Orthorhombic Fr9BiSb2 from first principles

Fr9BiSb2 was modelled from Fr3Bi (Fm-3m; itself a constructed crystal) by replacing 66.7% of the Bi by Sb in an ordered pattern.

How was it computed?
The geometry is from HSE06 (our DFT code, 480 eV cutoff) under symmetry constraints. Single-point runs followed with OFR2 (VASP). Values from r2SCAN (our DFT code) and the machine-learned potential PET-MAD-S 1.6 follow a separate relaxation.

Computing times, on virtual CPUs of a shared AMD EPYC server
Method | k-points | One run
HSE06 (our DFT code) | 5×5×5 | 2 min on 16 CPUs
r2SCAN (our DFT code) | 5×5×5 | 3 min on 2 CPUs
OFR2 (VASP) | 5×5×5 | not given
PET-MAD-S 1.6 | n/a | under 1 s on 1 CPU
One run is the wall time to compute the 12-atom cell from scratch, at fixed geometry with those k-points, plus any analysis of its bands, orbitals and charges, which differs between methods.

Spin-orbit coupling is left out of the properties listed below, though the crystal holds Bi and Sb. OFR2 is an orbital-free form of r2SCAN, made for metals, which takes the density's Laplacian in place of the kinetic energy density. OFR2 typically makes a semiconductor's gap 1.0 eV too narrow.

Where are the atoms?
The crystal is orthorhombic (Immm). Its primitive cell in POSCAR format:
Fr9BiSb2
1.0
0 -4.7589 4.7589
-9.5261 0 0
4.763 -4.7608 -9.5197
Sb Bi Fr
2 1 9
Direct
0.6673 0.1673 0.3346
0.9994 0.4994 0.9988
0.3333 0.8333 0.6667
0.995 0.995 0.9901
0.3333 0.3333 0.6667
0.6716 0.6716 0.3433
0.8333 0.5764 0.6667
0.1639 0.9172 0.3277
0.5028 0.2562 0.0056
0.5028 0.7494 0.0056
0.8333 0.0903 0.6667
0.1639 0.4105 0.3277

What is known of its stability?
At 0 K, PBEsol in our DFT code finds a vibration that is very soft or unstable.

What does the calculation predict?
Property | HSE06 | r2SCAN | PET-MAD-S 1.6 | OFR2
Band gap (eV) | 0.32 | 0.35 | n/a | 0.13
Formation energy (eV/atom) | −0.299 | −0.435 | −0.264 | n/a
Volume per atom (Å³) | 53.95 | 53.59 | 56.84 | n/a
Harmonic-mean electron mass (m_e) | n/a | 0.097 | n/a | n/a

In HSE06 the gap is indirect.